Relaxed structures: P63/mmc BaAgP(10-12) on C2/c SrGa4O7(100)

2 cells of BaAgP(10-12) on 2 of SrGa4O7(100), with [1-210] along [010]; the film is strained by +2.7% and −3.2% in the plane and +0.4% along its normal. The learned potential PET-MAD placed the film on the substrate, for up to three pairs of terminations. DFT then relaxed up to 6 Å on each side of the interface, with the rest of the substrate held and the rest of the film rigid, and the same atoms of each slab alone.

The interface (32 Ag, 32 Ba, 48 Ga, 84 O, 32 P and 12 Sr atoms), relaxed in r2SCAN+rVV10:
240
Lattice="0 9.2136 0 -11.4108 0 0 0 0 56" pbc="T T F"
O -10.268 0.015 7.467
O -4.563 0.015 7.467
O -7.412 9.194 7.463
O -1.707 9.194 7.463
Sr -9.066 2.214 7.797
Sr -3.36 2.214 7.797
Sr -6.205 6.998 7.797
Sr -0.5 6.998 7.797
Ga -6.047 0.55 8.568
Ga -0.342 0.55 8.568
Ga -8.895 8.66 8.56
Ga -3.189 8.66 8.56
O -7.993 4.145 8.723
O -2.287 4.145 8.723
O -10.842 5.059 8.718
O -5.137 5.059 8.718
O -8.489 6.909 8.743
O -2.784 6.909 8.743
O -11.341 2.299 8.752
O -5.636 2.299 8.752
Ga -6.326 3.833 9.42
Ga -0.621 3.833 9.42
Ga -9.179 5.376 9.419
Ga -3.473 5.376 9.419
O -8.376 0.829 9.704
O -2.671 0.829 9.704
O -11.239 8.378 9.709
O -5.534 8.378 9.709
O -6.539 4.059 11.249
O -0.834 4.059 11.249
O -9.392 5.159 11.249
O -3.687 5.159 11.249
Ga -8.261 0.813 11.532
Ga -2.556 0.813 11.532
Ga -11.115 8.399 11.535
Ga -5.41 8.399 11.535
O -6.595 0.436 12.215
O -0.89 0.436 12.215
O -8.89 2.38 12.23
O -3.185 2.38 12.23
Ga -8.2 4.026 12.178
Ga -2.494 4.026 12.178
Ga -11.052 5.19 12.18
Ga -5.347 5.19 12.18
O -6.038 6.834 12.237
O -0.332 6.834 12.237
O -9.448 8.777 12.215
O -3.742 8.777 12.215
Sr -10.776 1.728 13.721
Sr -5.071 1.728 13.721
O -10.776 4.276 13.721
O -5.071 4.276 13.721
O -7.924 4.937 13.721
O -2.218 4.937 13.721
Sr -7.924 7.485 13.721
Sr -2.218 7.485 13.721
O -9.252 0.436 15.228
O -3.547 0.436 15.228
O -6.4 8.777 15.228
O -0.694 8.777 15.228
O -6.88 2.369 15.284
O -1.174 2.369 15.284
Ga -7.526 4.05 15.268
Ga -1.82 4.05 15.268
Ga -10.378 5.164 15.268
Ga -4.673 5.164 15.268
O -9.732 6.844 15.284
O -4.027 6.844 15.284
Ga -7.592 0.814 15.901
Ga -1.887 0.814 15.901
Ga -10.445 8.399 15.901
Ga -4.74 8.399 15.901
O -9.191 4.017 16.163
O -3.485 4.017 16.163
O -6.338 5.197 16.163
O -0.633 5.197 16.163
O -7.687 0.59 17.758
O -1.982 0.59 17.758
O -10.54 8.624 17.758
O -4.834 8.624 17.758
Ga -9.286 3.793 18.019
Ga -3.58 3.793 18.019
Ga -6.433 5.421 18.019
Ga -0.728 5.421 18.019
O -9.998 2.237 18.636
O -4.293 2.237 18.636
O -7.145 6.976 18.636
O -1.44 6.976 18.636
Ga -9.352 0.557 18.653
Ga -3.647 0.557 18.653
O -7.625 4.17 18.693
O -1.92 4.17 18.693
O -10.478 5.043 18.693
O -4.773 5.043 18.693
Ga -6.5 8.657 18.653
Ga -0.794 8.657 18.653
O -6.101 0.331 20.2
O -0.396 0.331 20.2
Sr -6.101 2.879 20.2
Sr -0.396 2.879 20.2
Sr -8.954 6.335 20.2
Sr -3.249 6.335 20.2
O -8.954 8.883 20.2
O -3.249 8.883 20.2
O -8.006 2.272 21.549
O -10.236 4.247 21.633
Ga -8.608 0.606 21.707
Ga -2.89 0.619 21.7
O -7.323 5.043 21.698
Ga -5.755 8.646 21.736
Ga -0.032 8.64 21.732
O -2.205 2.271 21.783
O -4.511 4.203 21.803
O -1.666 5.054 21.803
O -10.739 7 21.879
O -5.062 6.997 21.897
Ga -8.584 3.822 22.285
Ga -2.861 3.822 22.499
Ga -11.408 5.401 22.471
Ga -5.72 5.402 22.516
O -10.258 0.599 22.639
O -4.573 0.635 22.552
O -1.724 8.648 22.551
O -7.396 8.791 22.666
O -8.575 3.857 24.108
O -11.355 5.122 24.343
Ga -10.522 0.88 24.439
Ga -4.754 0.867 24.366
O -2.877 3.918 24.377
O -5.754 5.205 24.424
Ga -1.954 8.387 24.358
Ga -7.579 8.398 24.47
O -8.204 6.739 24.695
O -2.408 6.706 24.831
O -5.417 2.412 24.977
O -3.184 0.302 25.112
O -11.103 2.434 25.094
Ga -7.521 5.078 25.136
O -0.392 8.965 25.11
O -5.991 8.926 25.171
O -8.971 0.209 25.28
Ga -10.07 3.901 25.28
Ga -1.646 5.077 25.254
Ga -4.55 3.949 25.392
Ba -10.467 7.048 26.116
Ba -4.519 7.181 26.237
Ba -1.431 1.556 26.916
P -8.965 0.293 27.134
P -8.73 4.623 27.077
Ba -6.012 1.521 27.384
P -1.043 4.871 27.532
Ag -3.465 4.359 27.66
Ag -8.82 2.446 28.195
Ag -7.941 7.646 28.293
Ag -1.942 7.002 28.51
P -3.588 9.015 28.606
Ag -1.743 4.522 30.145
Ag -1.734 0.016 30.283
P -7.596 2.288 30.379
Ba -9.957 4.702 30.376
P -7.605 6.875 30.514
Ba -9.964 0.007 30.671
Ba -4.254 2.208 30.833
Ba -4.367 6.888 30.824
Ag -6.717 4.536 31.144
Ag -6.724 0.002 31.153
P -1.031 2.285 31.189
P -1.076 6.871 31.254
Ag -10.743 2.28 33.15
Ag -10.743 6.887 33.15
P -5.037 4.583 33.154
P -5.037 9.19 33.154
Ba -7.476 2.279 33.638
Ba -1.772 4.582 33.638
Ba -7.476 6.886 33.638
Ba -1.772 9.189 33.638
Ag -4.209 2.28 34.128
P -9.916 4.584 34.12
Ag -4.209 6.887 34.128
P -9.916 9.191 34.12
P -2.56 2.28 36.086
Ag -8.266 4.583 36.081
P -2.56 6.887 36.086
Ag -8.266 9.19 36.081
Ba -10.705 2.279 36.57
Ba -4.999 4.583 36.57
Ba -10.705 6.886 36.57
Ba -4.999 9.19 36.57
P -7.438 2.281 37.052
Ag -1.732 4.584 37.059
P -7.438 6.888 37.052
Ag -1.732 9.191 37.059
Ag -5.789 2.28 39.013
P -0.082 4.583 39.017
Ag -5.789 6.887 39.013
P -0.082 9.19 39.017
Ba -2.521 2.279 39.501
Ba -8.228 4.582 39.502
Ba -2.521 6.886 39.501
Ba -8.228 9.189 39.502
Ag -10.665 2.28 39.991
P -4.961 4.584 39.984
Ag -10.665 6.887 39.991
P -4.961 9.191 39.984
P -9.015 2.28 41.949
Ag -3.311 4.583 41.945
P -9.015 6.887 41.949
Ag -3.311 9.19 41.945
Ba -5.75 2.279 42.434
Ba -0.044 4.583 42.433
Ba -5.75 6.886 42.434
Ba -0.044 9.19 42.433
P -2.483 2.281 42.916
Ag -8.188 4.584 42.923
P -2.483 6.888 42.916
Ag -8.188 9.191 42.923
Ag -0.86 2.278 44.878
P -6.509 4.586 44.917
Ag -0.86 6.885 44.878
P -6.509 9.193 44.917
Ba -8.971 2.278 45.327
Ba -3.301 4.58 45.269
Ba -8.971 6.885 45.327
Ba -3.301 9.187 45.269
P -0.087 4.586 45.902
P -0.087 9.193 45.902
Ag -5.756 2.279 45.986
Ag -5.756 6.886 45.986
Ag -9.686 4.586 47.809
Ag -9.686 9.193 47.809
P -3.928 2.291 47.87
P -3.928 6.898 47.87
Ba -0.604 2.281 48.217
Ba -0.604 6.888 48.217
P -8.771 2.285 48.501
Ag -3.363 4.598 48.461
P -8.771 6.892 48.501
Ag -3.363 9.204 48.461
Ba -6.601 4.581 48.553
Ba -6.601 9.188 48.553

The strained slab of P63/mmc BaAgP(10-12) alone (32 Ag, 32 Ba and 32 P atoms), relaxed in r2SCAN+rVV10:
96
Lattice="0 9.2136 0 -11.4108 0 0 0 0 34.56" pbc="T T F"
Ag -4.117 2.247 6.805
Ba -0.888 2.241 6.768
P -10.155 4.545 6.823
Ba -0.887 6.848 6.765
Ag -4.116 6.853 6.805
P -10.155 9.152 6.823
Ba -6.907 4.545 7.106
Ba -6.907 9.152 7.106
P -3.62 4.549 7.448
P -3.62 9.156 7.448
Ag -9.226 2.242 7.528
Ag -9.225 6.849 7.529
Ag -1.787 4.545 9.325
Ag -1.787 9.152 9.325
P -7.449 2.241 9.438
P -7.449 6.847 9.438
Ba -4.232 2.24 10.034
Ba -9.972 4.544 9.986
Ba -4.232 6.847 10.033
Ba -9.972 9.151 9.986
P -1.029 2.242 10.389
Ag -6.674 4.544 10.43
P -1.029 6.848 10.389
Ag -6.674 9.151 10.43
Ag -10.758 2.241 12.394
P -5.051 4.544 12.398
Ag -10.758 6.847 12.394
P -5.051 9.151 12.398
Ba -7.491 2.24 12.882
Ba -1.786 4.543 12.883
Ba -7.491 6.847 12.882
Ba -1.786 9.15 12.883
Ag -4.224 2.241 13.372
P -9.93 4.545 13.365
Ag -4.224 6.848 13.372
P -9.93 9.152 13.365
P -2.574 2.241 15.33
Ag -8.28 4.544 15.326
P -2.574 6.848 15.33
Ag -8.28 9.151 15.326
Ba -10.72 2.24 15.814
Ba -5.013 4.543 15.814
Ba -10.72 6.847 15.814
Ba -5.013 9.15 15.814
P -7.453 2.242 16.297
Ag -1.746 4.545 16.304
P -7.453 6.849 16.297
Ag -1.746 9.151 16.304
Ag -5.803 2.241 18.258
P -0.097 4.544 18.262
Ag -5.803 6.847 18.258
P -0.097 9.151 18.262
Ba -2.536 2.24 18.746
Ba -8.242 4.543 18.746
Ba -2.536 6.847 18.746
Ba -8.242 9.15 18.746
Ag -10.68 2.241 19.236
P -4.975 4.545 19.228
Ag -10.68 6.848 19.236
P -4.975 9.152 19.228
P -9.03 2.241 21.194
Ag -3.326 4.544 21.189
P -9.03 6.848 21.194
Ag -3.326 9.151 21.189
Ba -5.765 2.24 21.678
Ba -0.058 4.543 21.678
Ba -5.765 6.847 21.678
Ba -0.058 9.15 21.678
P -2.498 2.242 22.16
Ag -8.202 4.545 22.167
P -2.498 6.849 22.16
Ag -8.202 9.151 22.167
Ag -0.875 2.239 24.122
Ag -0.875 6.846 24.122
P -6.524 4.546 24.162
P -6.524 9.153 24.162
Ba -3.315 4.541 24.513
Ba -3.315 9.147 24.513
Ba -8.985 2.239 24.571
Ba -8.985 6.846 24.571
P -0.101 4.547 25.146
P -0.101 9.154 25.146
Ag -5.771 2.24 25.23
Ag -5.771 6.846 25.23
P -3.943 2.252 27.115
Ag -9.701 4.547 27.053
P -3.943 6.859 27.115
Ag -9.701 9.153 27.053
Ba -0.618 2.242 27.462
Ba -0.618 6.849 27.462
P -8.785 2.246 27.746
Ag -3.377 4.558 27.705
P -8.785 6.853 27.746
Ag -3.377 9.165 27.705
Ba -6.616 4.542 27.798
Ba -6.616 9.149 27.798

The interface (32 Ag, 32 Ba, 48 Ga, 84 O, 32 P and 12 Sr atoms), relaxed in r2SCAN+rVV10:
240
Lattice="0 9.2136 0 -11.4108 0 0 0 0 56" pbc="T T F"
O -7.884 9.06 7.334
O -2.178 9.06 7.334
Sr -6.83 6.844 7.747
Sr -1.125 6.844 7.747
O -7.93 4.676 8.245
O -2.225 4.676 8.245
O -5.855 2.338 8.3
O -0.15 2.338 8.3
Ga -6.797 0.867 8.441
Ga -1.091 0.867 8.441
O -10.972 5.246 8.497
O -5.267 5.246 8.497
Ga -9.248 8.857 8.643
Ga -3.543 8.857 8.643
Ga -6.439 3.895 8.961
Ga -0.734 3.895 8.961
Ga -9.309 5.417 9.143
Ga -3.604 5.417 9.143
O -8.78 7.177 9.126
O -3.075 7.177 9.126
O -11.121 8.779 9.096
O -5.415 8.779 9.096
O -8.329 0.997 9.56
O -2.623 0.997 9.56
O -6.605 3.959 10.869
O -0.9 3.959 10.869
O -9.474 4.927 10.92
O -3.768 4.927 10.92
Ga -11.1 8.374 11.054
Ga -5.394 8.374 11.054
Ga -8.242 0.825 11.373
Ga -2.537 0.825 11.373
O -6.08 6.785 11.613
O -0.375 6.785 11.613
Ga -11.124 5.108 11.78
Ga -5.418 5.108 11.78
O -9.496 8.768 11.842
O -3.79 8.768 11.842
O -6.565 0.33 11.86
O -0.859 0.33 11.86
Ga -8.205 3.977 11.857
Ga -2.5 3.977 11.857
O -8.751 2.317 12.23
O -3.045 2.317 12.23
Sr -10.776 1.728 13.371
Sr -5.071 1.728 13.371
O -10.776 4.276 13.371
O -5.071 4.276 13.371
O -7.924 4.937 13.371
O -2.218 4.937 13.371
Sr -7.924 7.485 13.371
Sr -2.218 7.485 13.371
O -9.252 0.436 14.878
O -3.547 0.436 14.878
O -6.88 2.369 14.934
O -1.174 2.369 14.934
Ga -7.526 4.05 14.918
Ga -1.82 4.05 14.918
Ga -10.378 5.164 14.918
Ga -4.673 5.164 14.918
O -9.732 6.844 14.934
O -4.027 6.844 14.934
O -6.4 8.777 14.878
O -0.694 8.777 14.878
Ga -7.592 0.814 15.551
Ga -1.887 0.814 15.551
Ga -10.445 8.399 15.551
Ga -4.74 8.399 15.551
O -9.191 4.017 15.813
O -3.485 4.017 15.813
O -6.338 5.197 15.813
O -0.633 5.197 15.813
O -7.687 0.59 17.408
O -1.982 0.59 17.408
O -10.54 8.624 17.408
O -4.834 8.624 17.408
Ga -9.286 3.793 17.669
Ga -3.58 3.793 17.669
Ga -6.433 5.421 17.669
Ga -0.728 5.421 17.669
Ga -9.352 0.557 18.303
Ga -3.647 0.557 18.303
O -9.998 2.237 18.286
O -4.293 2.237 18.286
O -7.625 4.17 18.343
O -1.92 4.17 18.343
O -10.478 5.043 18.343
O -4.773 5.043 18.343
O -7.145 6.976 18.286
O -1.44 6.976 18.286
Ga -6.5 8.657 18.303
Ga -0.794 8.657 18.303
O -6.101 0.331 19.849
O -0.396 0.331 19.849
Sr -6.101 2.879 19.849
Sr -0.396 2.879 19.849
Sr -8.954 6.335 19.849
Sr -3.249 6.335 19.849
O -8.954 8.883 19.849
O -3.249 8.883 19.849
O -2.411 2.312 21.001
O -10.178 4.309 21.221
Ga -2.928 0.644 21.326
O -4.623 4.295 21.265
O -1.689 5.055 21.334
Ga -8.538 0.574 21.384
Ga -11.401 8.649 21.368
Ga -5.687 8.722 21.435
O -7.966 2.28 21.482
O -5.02 7.053 21.499
O -7.46 5.075 21.561
O -10.815 6.964 21.561
Ga -2.965 3.806 21.806
Ga -0.031 5.334 22.037
Ga -5.773 5.492 22.071
Ga -8.72 3.786 22.221
O -7.318 8.733 22.345
O -1.623 8.953 22.252
O -10.078 0.233 22.374
O -4.513 0.675 22.36
O -10.581 2.71 23.411
O -2.909 3.859 23.626
Ga -10.293 1.07 24.038
O -0.124 5.182 23.973
O -5.598 5.386 23.983
O -8.694 4.36 24.052
Ga -1.795 8.808 24.056
Ga -4.702 1.018 24.228
Ga -7.509 8.711 24.203
O -2.151 7.045 24.329
Ga -1.929 5.25 24.437
O -0.241 0.119 24.843
O -5.426 2.584 24.764
Ga -4.415 4.045 24.776
Ga -7.334 5.368 24.797
O -8.742 0.631 24.912
Ga -10.402 3.804 24.86
O -8.005 7.075 24.879
Sr -10.418 7.246 24.887
O -5.87 8.994 24.904
O -3.137 0.406 24.982
Sr -4.309 7.266 25.469
O -3.21 5.021 25.803
O -7 4.896 26.497
Ba -7.409 2.412 26.861
P -10.723 3.122 26.994
Ba -1.552 0.705 27.301
P -11.012 7.354 27.72
Ag -4.78 0.387 27.839
Ag -5.063 4.899 27.76
Ba -7.582 7.113 27.84
Ba -1.827 5.115 28.052
Ag -9.812 0.201 28.427
Ag -9.88 5.03 28.378
P -4.269 2.684 28.451
P -4.396 7.278 28.498
P -8.287 0.538 30.322
Ag -2.588 2.72 30.35
Ag -2.6 7.501 30.313
P -8.387 5.117 30.431
Ba -10.713 2.774 30.812
Ba -5.08 5.068 30.943
Ba -10.777 7.386 30.904
Ba -5.088 0.496 30.96
Ag -7.479 2.819 31.199
P -1.783 0.498 31.311
P -1.83 5.079 31.333
Ag -7.504 7.413 31.287
Ag -0.153 0.489 33.285
P -5.857 2.793 33.289
Ag -0.153 5.096 33.285
P -5.857 7.4 33.289
Ba -8.296 0.489 33.773
Ba -2.592 2.792 33.773
Ba -8.296 5.096 33.773
Ba -2.592 7.399 33.773
Ag -5.029 0.49 34.263
P -10.736 2.794 34.256
Ag -5.029 5.097 34.263
P -10.736 7.401 34.256
P -3.38 0.49 36.221
Ag -9.086 2.793 36.217
P -3.38 5.096 36.221
Ag -9.086 7.4 36.217
Ba -0.114 0.489 36.705
Ba -5.819 2.792 36.705
Ba -0.114 5.095 36.705
Ba -5.819 7.399 36.705
P -8.258 0.491 37.187
Ag -2.552 2.793 37.194
P -8.258 5.097 37.187
Ag -2.552 7.4 37.194
Ag -6.609 0.489 39.148
Ag -6.609 5.096 39.148
P -0.902 2.793 39.153
P -0.902 7.4 39.153
Ba -3.341 0.489 39.636
Ba -9.048 2.792 39.637
Ba -3.341 5.096 39.636
Ba -9.048 7.399 39.637
Ag -0.074 0.49 40.126
P -5.781 2.794 40.119
Ag -0.074 5.097 40.126
P -5.781 7.401 40.119
P -9.835 0.49 42.084
Ag -4.131 2.793 42.08
P -9.835 5.096 42.084
Ag -4.131 7.4 42.08
Ba -6.57 0.489 42.569
Ba -0.864 2.792 42.568
Ba -6.57 5.095 42.569
Ba -0.864 7.399 42.568
P -3.303 0.491 43.051
Ag -9.008 2.793 43.058
P -3.303 5.097 43.051
Ag -9.008 7.4 43.058
Ag -1.68 0.488 45.013
Ag -1.68 5.095 45.013
P -7.329 2.795 45.052
P -7.329 7.402 45.052
Ba -4.121 2.789 45.404
Ba -4.121 7.396 45.404
Ba -9.791 0.488 45.462
Ba -9.791 5.095 45.462
P -0.906 2.796 46.037
P -0.906 7.402 46.037
Ag -6.576 0.488 46.121
Ag -6.576 5.095 46.121
Ag -10.506 2.795 47.944
Ag -10.506 7.402 47.944
P -4.748 0.501 48.005
P -4.748 5.108 48.005
Ba -1.424 0.491 48.352
Ba -1.424 5.098 48.352
P -9.59 0.495 48.636
Ag -4.183 2.807 48.596
P -9.59 5.102 48.636
Ag -4.183 7.414 48.596
Ba -7.421 2.791 48.688
Ba -7.421 7.397 48.688

The interface (32 Ag, 32 Ba, 48 Ga, 84 O, 32 P and 12 Sr atoms), relaxed in r2SCAN+rVV10:
240
Lattice="0 9.2136 0 -11.4108 0 0 0 0 56" pbc="T T F"
O -11.31 2.449 7.548
O -5.605 2.449 7.548
O -8.224 3.858 7.778
O -2.519 3.858 7.778
O -8.453 6.832 7.765
O -2.748 6.832 7.765
O -11.075 5.387 7.875
O -5.37 5.387 7.875
Ga -6.237 0.917 7.953
Ga -0.531 0.917 7.953
Ga -6.475 4.009 8.081
Ga -0.77 4.009 8.081
Ga -9.308 5.235 8.114
Ga -3.603 5.235 8.114
Ga -9.072 8.292 8.423
Ga -3.366 8.292 8.423
O -10.926 8.691 8.427
O -5.221 8.691 8.427
O -7.969 0.593 8.457
O -2.263 0.593 8.457
O -6.536 3.921 10.082
O -0.83 3.921 10.082
O -9.382 5.194 10.092
O -3.676 5.194 10.092
Ga -8.136 0.928 10.312
Ga -2.431 0.928 10.312
Ga -11.137 8.289 10.272
Ga -5.432 8.289 10.272
O -9.267 8.602 10.477
O -3.561 8.602 10.477
O -6.492 0.42 10.947
O -0.786 0.42 10.947
Ga -8.192 4.06 10.909
Ga -2.487 4.06 10.909
Ga -11.053 5.1 10.876
Ga -5.348 5.1 10.876
O -8.864 2.344 11.084
O -3.158 2.344 11.084
O -6.011 6.805 11.058
O -0.306 6.805 11.058
Sr -10.776 1.728 12.5
Sr -5.071 1.728 12.5
O -10.776 4.276 12.5
O -5.071 4.276 12.5
O -7.924 4.937 12.5
O -2.218 4.937 12.5
Sr -7.924 7.485 12.5
Sr -2.218 7.485 12.5
O -9.252 0.436 14.007
O -3.547 0.436 14.007
Ga -7.526 4.05 14.047
Ga -1.82 4.05 14.047
Ga -10.378 5.164 14.047
Ga -4.673 5.164 14.047
O -6.4 8.777 14.007
O -0.694 8.777 14.007
O -6.88 2.369 14.063
O -1.174 2.369 14.063
O -9.732 6.844 14.063
O -4.027 6.844 14.063
Ga -7.592 0.814 14.68
Ga -1.887 0.814 14.68
Ga -10.445 8.399 14.68
Ga -4.74 8.399 14.68
O -9.191 4.017 14.942
O -3.485 4.017 14.942
O -6.338 5.197 14.942
O -0.633 5.197 14.942
O -7.687 0.59 16.537
O -1.982 0.59 16.537
O -10.54 8.624 16.537
O -4.834 8.624 16.537
Ga -9.286 3.793 16.798
Ga -3.58 3.793 16.798
Ga -6.433 5.421 16.798
Ga -0.728 5.421 16.798
Ga -9.352 0.557 17.432
Ga -3.647 0.557 17.432
O -9.998 2.237 17.415
O -4.293 2.237 17.415
O -7.145 6.976 17.415
O -1.44 6.976 17.415
Ga -6.5 8.657 17.432
Ga -0.794 8.657 17.432
O -7.625 4.17 17.472
O -1.92 4.17 17.472
O -10.478 5.043 17.472
O -4.773 5.043 17.472
O -6.101 0.331 18.978
O -0.396 0.331 18.978
Sr -6.101 2.879 18.978
Sr -0.396 2.879 18.978
Sr -8.954 6.335 18.978
Sr -3.249 6.335 18.978
O -8.954 8.883 18.978
O -3.249 8.883 18.978
O -2.227 2.228 20.435
O -10.199 4.205 20.446
O -7.287 4.94 20.412
Ga -8.586 0.513 20.549
Ga -2.878 0.579 20.477
O -4.473 4.2 20.511
O -1.614 5.027 20.483
O -5.089 6.937 20.509
O -10.74 6.983 20.519
Ga -5.744 8.59 20.501
Ga -0.053 8.608 20.482
O -7.873 2.142 20.962
Ga -2.819 3.789 21.189
Ga -8.573 3.872 21.181
Ga -11.394 5.416 21.231
Ga -5.693 5.374 21.258
O -4.511 0.461 21.392
O -10.29 0.568 21.35
O -7.426 8.503 21.445
O -1.705 8.648 21.391
O -2.538 3.68 22.98
O -8.583 4.193 22.985
O -11.301 5.55 23.066
O -5.74 5.461 23.119
Ga -10.45 0.809 23.163
Ga -4.628 0.888 23.182
O -5.233 2.565 23.238
Ga -1.931 8.408 23.205
Ga -7.509 8.262 23.308
Sr -7.534 2.118 23.706
O -10.699 2.482 23.733
O -2.568 6.833 23.735
O -8.932 0.078 23.885
O -6.011 9.122 23.907
O -0.386 9.053 23.943
Ga -2.06 5.12 24.012
O -3.143 0.323 24.058
Ga -4.997 4.07 24.186
Ga -10.594 4.227 24.25
Ga -7.753 5.136 24.34
O -7.689 6.952 24.559
Sr -1.518 2.117 24.719
Sr -4.73 7.147 24.846
Sr -10.432 7.205 24.82
O -6.619 3.961 25.237
O -0.839 4.432 25.195
O -3.665 4.805 25.173
O -9.324 4.935 25.405
Ag -5.405 4.636 27.334
Ag -5.445 0.093 27.447
P -0.05 2.229 27.515
Ba -2.22 4.674 27.479
Ba -8.146 2.551 27.584
P -0.021 7.003 27.594
Ba -8.137 6.818 27.665
Ba -2.218 9.186 27.769
P -4.874 6.969 28.068
Ag -10.39 0.045 28.197
P -4.857 2.344 28.174
Ag -10.547 4.609 28.168
P -8.697 0.008 30.083
Ag -3.063 2.332 30.069
P -8.731 4.616 30.081
Ag -3.071 6.897 30.088
Ba -5.515 4.607 30.64
Ba -5.527 0.022 30.695
Ba -11.204 2.322 30.654
Ba -11.199 6.911 30.685
Ag -7.928 2.309 31.04
P -2.303 0.006 31.101
P -2.307 4.616 31.096
Ag -7.926 6.918 31.065
Ag -0.626 0.008 33.063
P -6.33 2.312 33.067
Ag -0.626 4.615 33.063
P -6.33 6.919 33.067
Ba -8.769 0.008 33.551
Ba -3.065 2.311 33.551
Ba -8.769 4.615 33.551
Ba -3.065 6.918 33.551
Ag -5.502 0.009 34.041
P -11.209 2.313 34.034
Ag -5.502 4.616 34.041
P -11.209 6.92 34.034
P -3.853 0.008 35.999
Ag -9.559 2.312 35.995
P -3.853 4.615 35.999
Ag -9.559 6.919 35.995
Ba -0.588 0.008 36.483
Ba -6.292 2.311 36.483
Ba -0.588 4.614 36.483
Ba -6.292 6.918 36.483
P -8.731 0.01 36.966
Ag -3.025 2.312 36.973
P -8.731 4.616 36.966
Ag -3.025 6.919 36.973
Ag -7.082 0.008 38.927
P -1.375 2.312 38.931
Ag -7.082 4.615 38.927
P -1.375 6.919 38.931
Ba -3.814 0.008 39.415
Ba -9.521 2.311 39.415
Ba -3.814 4.615 39.415
Ba -9.521 6.918 39.415
Ag -0.547 0.009 39.904
P -6.254 2.313 39.897
Ag -0.547 4.616 39.904
P -6.254 6.92 39.897
P -10.309 0.008 41.863
Ag -4.604 2.312 41.858
P -10.309 4.615 41.863
Ag -4.604 6.919 41.858
Ba -7.043 0.008 42.347
Ba -1.337 2.311 42.346
Ba -7.043 4.614 42.347
Ba -1.337 6.918 42.346
P -3.776 0.01 42.829
Ag -9.481 2.312 42.836
P -3.776 4.616 42.829
Ag -9.481 6.919 42.836
Ag -2.153 0.007 44.791
P -7.802 2.314 44.83
Ag -2.153 4.613 44.791
P -7.802 6.921 44.83
Ba -10.264 0.007 45.24
Ba -4.594 2.308 45.182
Ba -10.264 4.614 45.24
Ba -4.594 6.915 45.182
P -1.38 2.315 45.815
P -1.38 6.921 45.815
Ag -7.049 0.007 45.899
Ag -7.049 4.614 45.899
Ag -10.979 2.314 47.722
Ag -10.979 6.921 47.722
P -5.221 0.02 47.784
P -5.221 4.627 47.784
Ba -1.897 0.01 48.13
Ba -1.897 4.617 48.13
P -10.064 0.014 48.415
Ag -4.656 2.326 48.374
P -10.064 4.621 48.415
Ag -4.656 6.933 48.374
Ba -7.894 2.31 48.466
Ba -7.894 6.916 48.466
